Relaxed surfaces of MoS2 (P63/mmc)

Miller indices refer to the conventional cell with roughly a = 3.2 Å, c = 12.3 Å. A slab's termination, or an adsorbate's site, needn't be the most stable one. Unless it was free, the lattice is the bulk crystal's, which may come from another functional.

A (10-11) slab (20 Mo and 40 S atoms), relaxed in r2SCAN+rVV10 with the first 22 atoms held:
60
Lattice="6.3461 0 0 1.5865 12.7349 0 0 0 27.996" pbc="T T F"
Mo 1.587 1.652 11.65
Mo 4.76 1.652 11.65
S 1.587 12.67 12.209
S 4.76 12.67 12.209
S 1.587 6.204 12.656
S 4.76 6.204 12.656
S 3.173 2.973 12.881
S 6.346 2.973 12.881
S 1.587 9.242 13.328
S 4.76 9.242 13.328
Mo 3.173 7.525 13.886
Mo 6.346 7.525 13.886
Mo 3.173 1.059 14.334
Mo 6.346 1.059 14.334
S 3.173 12.077 14.892
S 6.346 12.077 14.892
S 3.173 5.611 15.34
S 6.346 5.611 15.34
S 1.587 2.38 15.564
S 4.76 2.38 15.564
S 3.173 8.649 16.011
S 6.346 8.649 16.011
S 3.087 2.756 6.928
S 6.43 2.763 6.933
S 4.757 9.13 6.972
S 1.576 7.368 7.359
S 1.59 10.402 7.995
Mo 3.12 8.729 8.532
Mo 6.394 8.695 8.525
Mo 3.05 2.263 8.99
Mo 6.468 2.257 8.99
S 4.757 0.592 9.423
S 1.589 0.47 9.458
S 3.177 6.814 9.942
S 6.337 6.805 9.959
S 4.76 3.57 10.104
S 1.585 3.664 10.187
S 3.176 9.835 10.628
S 6.344 9.835 10.61
Mo 1.585 8.111 11.225
Mo 4.759 8.122 11.19
Mo 1.587 6.935 16.563
Mo 4.759 6.929 16.587
Mo 4.759 0.446 17.007
Mo 1.588 0.481 17.017
S 1.624 11.437 17.561
S 4.722 11.43 17.565
S 1.586 4.956 17.92
S 4.759 5.052 18.185
S 3.211 1.798 18.297
S 6.31 1.799 18.295
S 1.585 8.151 18.639
S 4.759 7.953 18.836
Mo 2.973 6.344 19.206
Mo 6.544 6.344 19.207
Mo 1.586 12.599 19.536
Mo 4.763 12.596 19.537
S 6.35 11.334 20.618
S 1.587 5.908 21.04
S 1.588 0.443 21.09

A (10-13) slab (20 Mo and 40 S atoms), relaxed in r2SCAN+rVV10 with the first 22 atoms held:
60
Lattice="6.3461 0 0 1.5865 14.9194 0 0 0 26.0317" pbc="T T F"
S 1.587 14.758 11.871
S 4.76 14.758 11.871
Mo 1.587 5.242 12.156
Mo 4.76 5.242 12.156
S 3.173 7.045 12.252
S 6.346 7.045 12.252
S 3.173 10.646 12.442
S 6.346 10.646 12.442
Mo 1.587 12.449 12.538
Mo 4.76 12.449 12.538
S 1.587 2.934 12.823
S 4.76 2.934 12.823
S 3.173 13.24 14.161
S 6.346 13.24 14.161
Mo 3.173 3.724 14.447
Mo 6.346 3.724 14.447
S 1.587 5.527 14.543
S 4.76 5.527 14.543
S 1.587 9.128 14.732
S 4.76 9.128 14.732
Mo 3.173 10.931 14.828
Mo 6.346 10.931 14.828
S 3.173 8.248 6.075
S 4.759 1.673 6.48
S 6.346 9.799 7.162
Mo 1.582 8.236 7.729
Mo 4.764 8.236 7.729
S 3.173 13.865 7.766
S 6.346 13.603 7.883
Mo 3.374 0.577 8.015
Mo 6.145 0.577 8.014
S 1.547 5.982 8.193
S 4.799 5.982 8.192
S 1.586 1.412 9.433
S 4.76 1.388 9.722
Mo 3.173 6.752 9.861
Mo 6.346 6.787 9.882
S 1.627 8.616 9.989
S 4.72 8.616 9.989
S 1.61 12.184 10.147
S 4.736 12.183 10.148
Mo 3.173 14.001 10.232
Mo 6.346 13.967 10.256
S 3.174 4.452 10.525
S 6.345 4.468 10.525
S 6.347 1.343 15.086
S 3.173 1.39 15.169
S 1.575 11.685 16.48
S 4.77 11.684 16.48
Mo 1.492 2.216 16.674
Mo 4.855 2.216 16.674
S 3.173 3.927 16.883
S 6.346 4.024 16.905
S 3.173 7.61 16.937
Mo 1.63 9.377 17.088
Mo 4.716 9.376 17.088
S 6.346 8.253 18.257
S 1.089 0.907 18.466
S 5.259 0.906 18.465
S 3.173 10.156 18.679

A (10-18) slab (32 Mo and 64 S atoms), relaxed in r2SCAN+rVV10:
96
Lattice="6.3461 0 0 0 25.2567 0 0 0 25.8568" pbc="T T F"
S 0.008 6.06 6.462
S 1.643 3.069 7.252
S 4.72 3.069 7.252
S 0.008 15.047 7.733
S 3.181 14.98 7.662
S 2.086 18.471 7.773
S 4.276 18.471 7.774
Mo 1.604 5.275 7.897
Mo 4.758 5.275 7.898
S 3.181 6.914 8.121
S 0.008 0.614 8.6
S 3.182 0.629 8.61
Mo 1.692 16.466 8.716
Mo 4.67 16.465 8.716
S 1.593 12.526 9.048
S 4.768 12.526 9.048
Mo 0.008 2.964 9.084
Mo 3.181 2.982 9.123
Mo 0.008 14.067 9.976
Mo 3.18 14.08 9.967
S 1.595 23.459 9.958
S 4.768 23.46 9.959
S 1.548 4.554 10.067
S 4.814 4.554 10.067
Mo 1.595 0.565 10.413
Mo 4.768 0.566 10.414
S 0.007 10.1 10.389
S 3.181 10.102 10.388
S 0.008 16.468 10.431
S 3.18 16.481 10.525
S 0.009 2.116 11.33
Mo 1.595 11.665 11.294
Mo 4.766 11.665 11.294
S 0.008 21.06 11.326
S 3.181 21.061 11.326
S 3.181 2.114 11.35
S 1.595 7.707 11.751
S 4.766 7.707 11.751
S 1.593 14.015 11.768
S 4.768 14.016 11.765
Mo 0.008 23.423 11.765
Mo 3.181 23.424 11.765
Mo 3.181 9.272 12.649
Mo 0.007 9.27 12.65
S 1.594 18.686 12.693
S 4.768 18.684 12.693
S 1.594 24.985 12.663
S 4.768 24.985 12.666
S 0.008 5.326 13.116
S 3.18 5.325 13.113
S 0.008 11.625 13.097
S 3.18 11.627 13.097
Mo 1.595 21.042 13.134
Mo 4.768 21.04 13.135
Mo 1.594 6.886 14.015
Mo 4.767 6.886 14.015
S 0.009 16.298 14.027
S 3.18 16.298 14.03
S 0.008 22.606 14.03
S 3.182 22.607 14.031
S 1.594 2.936 14.447
S 4.768 2.938 14.427
S 1.594 9.248 14.458
S 4.767 9.248 14.458
Mo 0.008 18.65 14.496
Mo 3.182 18.65 14.496
S 4.768 13.835 15.275
Mo 0.007 4.487 15.365
Mo 3.181 4.486 15.364
S 1.594 13.847 15.369
S 1.595 20.217 15.397
S 4.768 20.214 15.398
S 0.054 0.498 15.71
S 3.134 0.498 15.709
S 0.007 6.849 15.822
S 3.181 6.848 15.822
Mo 4.768 16.238 15.828
Mo 1.594 16.25 15.819
Mo 1.594 2.087 16.693
Mo 4.767 2.07 16.655
S 0.009 17.793 16.743
S 3.18 17.793 16.743
Mo 3.279 13.855 17.084
Mo 6.257 13.855 17.084
S 1.594 4.437 17.178
S 4.767 4.421 17.168
S 4.767 23.394 17.654
Mo 3.19 25.032 17.878
Mo 6.344 25.032 17.878
S 3.672 11.854 18.035
S 5.862 11.853 18.035
S 1.594 15.275 18.064
S 4.768 15.343 18.134
S 3.228 1.981 18.525
S 6.306 1.981 18.525
S 1.594 24.246 19.313

A (10-17) slab (32 Mo and 64 S atoms), relaxed in r2SCAN+rVV10:
96
Lattice="6.3461 0 0 1.5865 22.9049 0 0 0 26.3927" pbc="T T F"
S 4.767 13.319 6.51
S 1.103 2.951 7.15
S 5.259 2.952 7.15
S 1.595 22.363 7.211
S 4.769 22.434 7.278
S 3.133 10.388 7.496
S 6.402 10.387 7.495
Mo 3.171 12.632 7.994
Mo 6.364 12.632 7.994
S 1.594 14.282 8.11
Mo 1.498 0.994 8.19
Mo 4.866 0.995 8.189
S 3.184 19.982 8.718
S 6.354 19.982 8.718
S 1.595 8.042 9.012
S 4.767 8.026 9.003
Mo 4.767 10.403 9.33
Mo 1.594 10.423 9.367
Mo 1.596 21.579 9.558
Mo 4.769 21.567 9.568
S 3.182 1.084 9.902
S 6.355 1.101 9.996
S 3.227 12.054 10.206
S 6.308 12.054 10.206
S 1.595 17.625 10.183
S 4.768 17.623 10.184
S 3.181 5.712 10.516
S 6.354 5.711 10.516
Mo 3.181 8.099 10.816
Mo 6.354 8.098 10.815
Mo 3.181 19.235 11.004
Mo 6.356 19.235 11.004
S 3.183 21.607 11.36
S 6.355 21.607 11.359
S 1.594 9.706 11.648
S 4.768 9.706 11.627
S 3.181 15.301 11.684
S 6.355 15.302 11.685
S 1.595 3.419 12.031
S 4.767 3.419 12.031
Mo 1.595 5.798 12.324
Mo 4.768 5.797 12.323
Mo 1.595 16.92 12.486
Mo 4.768 16.918 12.487
S 1.595 19.298 12.807
S 4.768 19.296 12.804
S 3.181 7.413 13.12
S 6.354 7.413 13.118
S 1.594 13.004 13.202
S 4.768 13.005 13.205
S 3.181 1.119 13.511
S 6.355 1.121 13.514
Mo 3.181 3.496 13.834
Mo 6.354 3.498 13.833
Mo 3.181 14.62 13.997
Mo 6.354 14.621 13.998
S 3.18 16.999 14.288
S 6.355 16.999 14.288
S 1.595 5.115 14.636
S 4.767 5.115 14.636
S 3.181 10.713 14.676
S 6.353 10.712 14.696
S 3.181 21.714 14.956
S 6.355 21.714 14.956
Mo 1.596 1.181 15.314
Mo 4.767 1.181 15.314
Mo 1.594 12.32 15.507
Mo 4.767 12.321 15.508
S 1.594 14.707 15.805
S 4.767 14.708 15.806
S 3.181 2.79 16.136
S 6.355 2.792 16.135
S 1.547 8.365 16.118
S 4.813 8.365 16.119
S 4.769 19.314 16.317
S 1.596 19.331 16.412
Mo 1.595 21.752 16.747
Mo 4.768 21.74 16.757
Mo 3.18 9.997 16.956
Mo 6.353 10.017 16.994
S 3.18 12.378 17.311
S 6.354 12.393 17.32
S 1.594 0.431 17.599
S 4.769 0.431 17.599
Mo 3.28 19.417 18.123
Mo 6.257 19.417 18.123
S 3.18 6.139 18.217
Mo 1.603 7.789 18.331
Mo 4.756 7.789 18.331
S 1.641 10.033 18.828
S 4.718 10.033 18.828
S 1.595 20.881 19.036
S 4.769 20.953 19.103
S 3.675 17.459 19.158
S 5.866 17.457 19.157
S 6.353 7.102 19.815

A (10-16) slab (28 Mo and 56 S atoms), relaxed in r2SCAN+rVV10:
84
Lattice="6.3461 0 0 0 20.6511 0 0 0 26.4405" pbc="T T F"
S 1.097 3.156 6.912
S 5.252 3.156 6.912
S 3.175 11.133 7.138
S 0.002 20.323 7.199
S 3.175 20.401 7.261
Mo 1.49 1.27 8.075
Mo 4.86 1.27 8.075
S 1.54 8.297 8.378
S 4.809 8.297 8.378
S 0.002 12.231 8.639
Mo 1.577 10.577 8.675
Mo 4.773 10.577 8.675
S 1.591 18.046 8.86
S 4.76 18.046 8.86
Mo 0.002 19.695 9.593
Mo 3.175 19.685 9.603
S 3.175 1.472 9.777
S 0.002 1.492 9.872
S 0.002 6.098 10.091
S 3.175 6.083 10.083
Mo 0.002 8.498 10.239
Mo 3.175 8.477 10.205
S 0.002 15.789 10.479
S 3.175 15.788 10.48
S 1.634 10.199 10.929
S 4.716 10.199 10.93
Mo 1.588 17.451 11.19
Mo 4.763 17.451 11.19
S 1.589 19.841 11.388
S 4.761 19.841 11.388
S 1.589 3.918 11.765
S 4.761 3.918 11.765
Mo 1.589 6.31 11.886
Mo 4.761 6.31 11.886
S 1.588 13.572 12.14
S 4.763 13.571 12.14
S 0.002 7.979 12.575
S 3.175 7.979 12.557
Mo 0.002 15.243 12.825
Mo 3.175 15.241 12.826
S 0.002 17.637 12.984
S 3.175 17.635 12.981
S 0.002 1.732 13.398
S 3.175 1.728 13.396
Mo 0.002 4.124 13.556
Mo 3.175 4.122 13.557
S 0.002 11.387 13.827
S 3.176 11.387 13.809
S 1.59 5.794 14.242
S 4.761 5.794 14.242
Mo 1.589 13.056 14.497
Mo 4.762 13.057 14.497
S 1.588 15.449 14.616
S 4.763 15.449 14.616
S 1.588 20.174 14.989
S 4.762 20.175 14.989
Mo 1.59 1.913 15.19
Mo 4.761 1.913 15.19
S 1.544 9.169 15.456
S 4.807 9.169 15.455
S 0.002 3.577 15.901
S 3.175 3.575 15.902
Mo 3.176 10.869 16.145
Mo 0.003 10.891 16.18
S 0.003 13.285 16.3
S 3.176 13.27 16.292
S 3.175 17.87 16.502
S 0.003 17.892 16.595
Mo 0.002 20.33 16.774
Mo 3.175 20.319 16.784
S 1.587 1.316 17.519
S 4.763 1.316 17.52
S 3.175 7.136 17.734
Mo 1.601 8.791 17.71
Mo 4.751 8.791 17.71
S 1.637 11.071 18.006
S 4.714 11.071 18.006
Mo 1.687 18.09 18.298
Mo 4.665 18.09 18.298
S 0.003 19.61 19.114
S 3.176 19.686 19.177
S 0.002 8.243 19.25
S 2.081 16.2 19.456
S 4.271 16.2 19.456

A (10-11) slab (10 Mo and 20 S atoms), relaxed in r2SCAN+rVV10:
30
Lattice="3.173 0 0 1.5865 12.7349 0 0 0 27.7718" pbc="T T F"
S 3.173 2.78 6.722
S 1.587 9.859 7.158
Mo 3.173 8.864 8.515
Mo 3.173 2.286 8.773
S 1.587 0.551 9.215
S 3.173 6.861 9.67
S 1.587 3.648 9.931
S 3.173 9.955 10.483
Mo 1.587 8.149 10.999
Mo 1.587 1.679 11.429
S 1.587 12.7 11.965
S 1.587 6.215 12.413
S 3.173 2.992 12.661
S 1.587 9.241 13.143
Mo 3.173 7.518 13.672
Mo 3.173 1.067 14.1
S 3.173 12.079 14.628
S 3.173 5.593 15.111
S 1.587 2.369 15.359
S 3.173 8.619 15.807
Mo 1.587 6.905 16.343
Mo 1.587 0.435 16.773
S 1.587 11.364 17.288
S 1.587 4.936 17.84
S 3.173 1.723 18.102
S 1.587 8.033 18.556
Mo 3.173 6.298 18.999
Mo 1.587 12.455 19.257
S 3.173 11.46 20.614
S 3.173 5.805 21.05

A (21-31) slab (24 Mo and 48 S atoms), relaxed in r2SCAN+rVV10:
72
Lattice="8.3951 0 0 2.9982 12.4782 0 0 0 26.9137" pbc="T T F"
S 6.815 9.321 6.556
S 2.113 3.071 6.661
S 5.818 1.419 7.983
Mo 4.018 2.939 8.007
Mo 8.553 9.19 7.964
S 5.832 4.418 8.255
S 4.31 7.621 8.262
S 4.308 10.623 8.531
Mo 1.382 2.851 8.876
Mo 6.194 9.086 8.851
S 9.556 7.478 9.116
S 2.999 1.18 9.188
S 9.565 10.629 9.435
S 2.994 4.44 9.493
Mo 3.073 9.004 9.686
Mo 6.555 2.765 9.833
S 8.407 1.219 9.984
S 8.405 4.251 10.262
S 6.636 7.337 10.334
S 6.636 10.528 10.632
Mo 8.417 8.903 10.814
Mo 3.587 2.658 10.978
S 5.421 1.106 11.146
S 3.6 7.318 11.313
S 5.418 4.156 11.427
S 3.6 10.375 11.587
Mo 5.408 8.809 11.848
Mo 8.968 2.569 11.949
S 2.361 0.992 12.212
S 9.009 7.191 12.378
S 2.362 4.073 12.492
S 9.009 10.304 12.663
Mo 2.404 8.719 12.848
Mo 6 2.472 13.025
S 7.798 0.889 13.198
S 5.995 7.099 13.433
S 7.797 3.996 13.481
S 5.993 10.206 13.716
Mo 7.792 8.623 13.888
Mo 2.993 2.376 14.066
S 4.783 0.791 14.251
S 3.035 7.022 14.422
S 4.783 3.904 14.536
S 3.035 10.103 14.702
Mo 4.824 8.526 14.965
Mo 8.383 2.286 15.066
S 1.797 0.72 15.327
S 8.374 6.939 15.487
S 1.797 3.777 15.601
S 8.371 9.989 15.768
Mo 10.205 8.437 15.936
Mo 5.375 2.192 16.099
S 7.156 0.567 16.282
S 7.156 3.758 16.58
S 5.387 6.844 16.652
S 5.385 9.876 16.93
Mo 7.237 8.33 17.08
Mo 2.324 2.091 17.228
S 2.403 6.655 17.42
S 4.227 0.466 17.479
S 2.398 9.915 17.726
S 4.236 3.617 17.797
Mo 4.015 8.244 18.037
Mo 7.598 2.009 18.063
S 1.089 0.472 18.382
S 1.087 3.474 18.652
S 7.96 6.677 18.658
Mo 5.239 1.905 18.95
Mo 9.774 8.156 18.907
S 7.974 9.676 18.931
S 3.284 8.024 20.252
S 6.977 1.774 20.358

A (21-33) slab (24 Mo and 48 S atoms), relaxed in r2SCAN+rVV10:
72
Lattice="8.3951 0 0 0.5996 12.8194 0 0 0 26.0813" pbc="T T F"
S 2.128 2.839 6.432
S 1.419 9.268 6.366
S 5.819 0.959 7.471
Mo 4.031 2.467 7.737
Mo 3.166 8.889 7.723
S 7.31 7.291 7.763
S 5.84 3.885 8.231
S 7.299 10.222 8.531
S 2.992 0.546 8.606
Mo 1.384 2.253 8.576
S 4.155 7.008 8.576
Mo 0.786 8.655 8.579
S 8.414 0.448 9.393
Mo 6.071 8.424 9.388
S 4.167 10.063 9.415
Mo 6.559 1.987 9.508
S 3.004 3.698 9.456
S 1.233 6.683 9.751
S 8.406 3.389 10.182
S 5.427 0.132 10.527
Mo 3.016 8.14 10.487
Mo 3.593 1.694 10.621
S 1.234 9.773 10.577
S 6.592 6.489 10.712
S 5.425 3.099 11.31
Mo 8.4 7.875 11.491
S 6.594 9.462 11.492
Mo 0.579 1.448 11.561
S 2.967 12.67 11.561
S 3.609 6.196 11.75
S 2.367 2.84 12.348
Mo 5.4 7.621 12.462
S 3.608 9.215 12.543
S 8.402 12.405 12.517
Mo 6.004 1.173 12.606
S 0.592 5.927 12.771
S 7.803 2.601 13.31
Mo 2.391 7.355 13.475
S 5.387 12.132 13.538
Mo 2.995 0.907 13.62
S 0.593 8.942 13.565
S 6.029 5.688 13.733
S 4.786 2.332 14.331
Mo 7.816 7.08 14.52
S 6.028 8.677 14.52
Mo 8.39 0.653 14.591
S 2.4 11.885 14.589
S 2.97 5.429 14.772
S 1.803 2.039 15.369
Mo 4.802 6.834 15.46
S 7.761 11.575 15.505
Mo 5.379 0.388 15.595
S 2.968 8.396 15.555
S 8.384 5.139 15.899
S 7.163 1.844 16.33
S 5.391 4.83 16.625
Mo 1.836 6.541 16.573
Mo 2.324 0.104 16.693
S 8.376 8.08 16.688
S 4.828 11.285 16.667
S 4.24 1.52 17.506
Mo 7.011 6.275 17.505
S 5.404 7.981 17.475
Mo 8.209 12.692 17.502
S 1.696 11.125 17.55
S 2.555 4.642 17.851
S 1.085 1.237 18.318
Mo 4.364 6.061 18.344
Mo 5.829 12.458 18.359
S 2.576 7.569 18.61
S 6.267 5.689 19.65
S 7.576 12.079 19.715

A (21-32) slab (24 Mo and 48 S atoms), relaxed in r2SCAN+rVV10:
72
Lattice="8.3951 0 0 -2.3986 12.6072 0 0 0 26.7019" pbc="T T F"
S 1.414 9.367 6.278
S 2.124 2.94 6.887
Mo 3.161 9.115 7.665
S -1.087 7.515 7.841
S 5.825 1.17 8.07
Mo 4.03 2.683 8.216
S -1.094 10.498 8.351
Mo 0.787 8.945 8.538
S 5.834 4.147 8.591
S 4.153 7.309 8.668
Mo 1.385 2.532 9.073
S 4.164 10.427 9.25
S 2.999 0.84 9.253
Mo 6.069 8.783 9.361
S 3.001 4.056 9.822
S 1.232 7.077 9.868
S 0.016 0.815 10.046
Mo 6.559 2.365 10.02
S 1.235 10.224 10.439
Mo 3.017 8.592 10.479
S 0.013 3.814 10.57
S 6.591 6.964 10.84
S 5.425 0.605 11.198
Mo 3.593 2.165 11.159
S -1.802 9.992 11.371
Mo 0.004 8.409 11.502
S 5.425 3.622 11.725
S 3.609 6.758 11.899
Mo 0.578 2 12.115
S 2.364 0.405 12.25
S 3.609 9.833 12.439
Mo 5.4 8.237 12.49
S 2.367 3.452 12.782
S 0.592 6.574 12.94
S 7.804 0.223 13.222
Mo 6.006 1.812 13.181
Mo 2.39 8.057 13.521
S 0.591 9.646 13.48
S -0.592 3.296 13.762
S 6.028 6.417 13.92
Mo 2.995 1.632 14.212
S 4.786 0.036 14.263
S 6.031 9.464 14.452
Mo -0.578 7.869 14.587
S 4.786 3.111 14.803
S 2.97 6.247 14.977
Mo -0.004 1.46 15.2
S -0.596 12.485 15.331
Mo 4.803 7.705 15.543
S 2.97 9.264 15.504
S 1.804 2.905 15.862
S -0.013 6.055 16.131
Mo 5.378 1.277 16.223
S 4.762 12.252 16.263
Mo 1.836 7.504 16.682
S -0.016 9.054 16.655
S 7.163 2.792 16.834
S 5.394 5.813 16.88
Mo 2.327 1.087 17.341
S 5.396 9.029 17.449
S 1.832 12.05 17.452
Mo -1.385 7.337 17.629
S 4.242 2.56 18.034
S 2.561 5.722 18.111
Mo 7.608 0.924 18.164
S -1.305 11.978 18.351
Mo 4.365 7.186 18.486
S 2.57 8.699 18.632
S 1.087 2.354 18.861
Mo 5.234 0.754 19.037
S 6.271 6.929 19.815
S 6.981 0.502 20.423
